Relaxed surfaces of Ru2GaAl (Fm-3m)

Miller indices refer to the conventional cell with roughly a = 6.0 Å. A slab's termination, or an adsorbate's site, needn't be the most stable one. Unless it was free, the lattice is the bulk crystal's, which may come from another functional.

A (110) slab (7 Al, 7 Ga and 14 Ru atoms), relaxed in r2SCAN:
28
Lattice="4.2282 0 0 0 5.9796 0 0 0 27.1046" pbc="T T F"
Ga 0 0 7.169
Ru 2.114 1.482 7.248
Al 0 2.99 7.24
Ru 2.114 4.498 7.248
Al 2.114 0 9.324
Ru 0 1.487 9.338
Ga 2.114 2.99 9.322
Ru 0 4.492 9.338
Ga 0 0 11.442
Ru 2.114 1.497 11.429
Al 0 2.99 11.431
Ru 2.114 4.483 11.429
Al 2.114 0 13.552
Ru 0 1.496 13.552
Ga 2.114 2.99 13.552
Ru 0 4.483 13.552
Ga 0 0 15.662
Ru 2.114 1.497 15.676
Al 0 2.99 15.674
Ru 2.114 4.483 15.676
Al 2.114 0 17.78
Ru 0 1.487 17.767
Ga 2.114 2.99 17.783
Ru 0 4.492 17.767
Ga 0 0 19.936
Ru 2.114 1.482 19.856
Al 0 2.99 19.864
Ru 2.114 4.498 19.856

A (210) slab (16 Al, 16 Ga and 32 Ru atoms), relaxed in r2SCAN:
64
Lattice="5.9796 0 0 0 13.3708 0 0 0 25.1166" pbc="T T F"
Ga 0 3.769 7.346
Al 2.99 3.722 7.415
Ru 1.466 1.862 7.984
Ru 4.514 1.862 7.984
Ru 1.61 8.857 8.097
Ru 4.369 8.857 8.097
Ga 0 13.17 8.468
Al 2.99 13.234 8.523
Ga 2.99 6.741 8.59
Al 0 6.835 8.621
Ru 1.486 4.762 9.106
Ru 4.494 4.762 9.106
Ru 1.516 11.202 9.133
Ru 4.464 11.202 9.133
Al 0 2.707 9.923
Ga 2.99 2.699 9.908
Ga 0 9.325 10.035
Al 2.99 9.315 10.115
Ru 1.489 0.637 10.508
Ru 4.491 0.637 10.508
Ru 1.497 7.335 10.622
Ru 4.483 7.335 10.622
Al 0 12.004 11.114
Ga 2.99 12.006 11.126
Ga 0 5.317 11.194
Al 2.99 5.318 11.191
Ru 1.501 3.343 11.902
Ru 4.479 3.343 11.902
Ru 1.486 10.059 11.984
Ru 4.493 10.059 11.984
Ga 0 1.319 12.489
Al 2.99 1.317 12.489
Al 0 8.043 12.627
Ga 2.99 8.041 12.628
Ru 1.503 12.671 13.133
Ru 4.476 12.671 13.133
Ru 1.489 6.016 13.215
Ru 4.49 6.016 13.215
Al 0 4.042 13.926
Ga 2.99 4.042 13.923
Ga 0 10.724 13.991
Al 2.99 10.726 14.003
Ru 1.493 2.025 14.494
Ru 4.487 2.025 14.494
Ru 1.501 8.723 14.608
Ru 4.479 8.723 14.608
Al 0 0.045 15.001
Ga 2.99 0.035 15.081
Ga 0 6.661 15.209
Al 2.99 6.652 15.194
Ru 1.504 4.597 16.011
Ru 4.476 4.597 16.011
Ru 1.474 11.528 15.983
Ru 4.506 11.528 15.983
Al 2.99 2.524 16.496
Ga 0 2.619 16.527
Al 0 9.496 16.593
Ga 2.99 9.561 16.649
Ru 1.38 0.503 17.02
Ru 4.6 0.503 17.02
Ru 1.524 7.497 17.132
Ru 4.456 7.497 17.132
Al 0 5.637 17.701
Ga 2.99 5.591 17.771

A (331) slab (16 Al, 16 Ga and 32 Ru atoms), relaxed in r2SCAN with the first 22 atoms held:
64
Lattice="8.4564 0 0 2.1141 9.2152 0 0 0 25.3945" pbc="T T F"
Al 4.228 3.88 10.982
Al 8.456 3.88 10.982
Ru 2.114 2.425 11.325
Ru 6.342 2.425 11.325
Ga 4.228 0.97 11.668
Ga 8.456 0.97 11.668
Ru 4.228 8.73 12.011
Ru 8.456 8.73 12.011
Al 2.114 7.275 12.354
Al 6.342 7.275 12.354
Ru 4.228 5.82 12.697
Ru 8.456 5.82 12.697
Ga 2.114 4.365 13.04
Ga 6.342 4.365 13.04
Ru 4.228 2.91 13.383
Ru 8.456 2.91 13.383
Al 2.114 1.455 13.726
Al 6.342 1.455 13.726
Ru 0 0 14.069
Ru 4.228 0 14.069
Ga 4.228 7.76 14.412
Ga 8.456 7.76 14.412
Ru 2.105 1.234 7.591
Ga 6.488 9.14 7.59
Ga 10.424 9.129 7.582
Ru 4.223 7.871 7.943
Ru 8.456 7.663 7.996
Al 2.191 6.287 8.273
Al 6.265 6.307 8.261
Ru 4.268 4.825 8.629
Ru 8.408 4.87 8.619
Ga 6.359 3.314 8.87
Ga 2.094 3.522 8.853
Ru 4.126 1.978 9.123
Ru 8.556 1.956 9.136
Al 6.34 0.54 9.58
Al 2.116 0.399 9.794
Ru 2.078 8.239 9.985
Ru 6.379 8.244 9.99
Ga 4.233 6.793 10.298
Ga 8.452 6.76 10.342
Ru 2.123 5.337 10.664
Ru 6.334 5.32 10.651
Ru 2.101 6.283 14.728
Ru 6.352 6.304 14.752
Al 4.231 4.882 15.045
Al 8.45 4.832 15.104
Ru 2.162 3.4 15.403
Ru 6.289 3.4 15.4
Ga 8.453 2.028 15.619
Ga 4.229 1.857 15.841
Ru 6.454 0.442 16.283
Ru 2.004 0.456 16.272
Al 2.127 8.101 16.472
Al 6.328 8.302 16.48
Ru 4.266 6.752 16.78
Ru 8.421 6.778 16.77
Ga 2.046 5.368 17.192
Ga 6.406 5.35 17.218
Ru 4.226 3.986 17.381
Ru 8.459 3.783 17.476
Al 2.244 2.529 17.749
Al 6.208 2.521 17.747
Ru 8.46 1.146 17.829

A (311) slab (14 Al, 14 Ga and 28 Ru atoms), relaxed in r2SCAN with the first 22 atoms held:
56
Lattice="7.3235 0 0 2.4412 8.0964 0 0 0 27.0404" pbc="T T F"
Ga 0 0 11.267
Ga 1.221 4.048 11.267
Ru 4.882 0.736 11.717
Ru 6.103 4.784 11.717
Al 2.441 1.472 12.168
Al 3.662 5.52 12.168
Ru 7.323 2.208 12.619
Ru 8.544 6.256 12.619
Ga 4.882 2.944 13.069
Ga 6.103 6.992 13.069
Ru 2.441 3.68 13.52
Ru 3.662 7.728 13.52
Al 6.103 0.368 13.971
Al 7.323 4.416 13.971
Ru 3.662 1.104 14.422
Ru 4.882 5.152 14.422
Ga 1.221 1.84 14.872
Ga 2.441 5.888 14.872
Ru 6.103 2.576 15.323
Ru 7.323 6.624 15.323
Al 3.662 3.312 15.774
Al 4.882 7.36 15.774
Ru 3.87 5.45 7.434
Ga 8.662 6.236 7.668
Ga 7.115 2.272 7.822
Ru 4.789 3.113 8.199
Ru 6.107 6.797 8.18
Al 2.332 3.743 8.629
Al 3.615 7.705 8.629
Ru 6.034 0.342 8.927
Ru 7.252 4.492 8.964
Ga 3.65 1.081 9.306
Ga 4.846 5.169 9.64
Ru 1.227 1.836 9.846
Ru 2.412 5.896 9.963
Al 6.097 2.561 10.387
Al 7.322 6.65 10.411
Ru 3.639 3.261 10.8
Ru 4.889 7.416 10.808
Ru 1.248 4.084 16.245
Ru 2.443 8.049 16.242
Ga 4.873 0.71 16.628
Ga 6.106 4.804 16.649
Ru 2.457 1.471 17.083
Ru 3.658 5.524 17.187
Al 7.367 2.19 17.38
Al 8.541 6.277 17.673
Ru 4.978 2.862 18.084
Ru 6.179 7.018 18.14
Ga 2.578 3.648 18.475
Ga 3.709 7.714 18.473
Ru 7.425 4.23 18.833
Ru 6.133 0.568 18.854
Al 5.101 5.082 19.18
Al 3.529 1.137 19.313
Ru 0.979 1.924 19.595
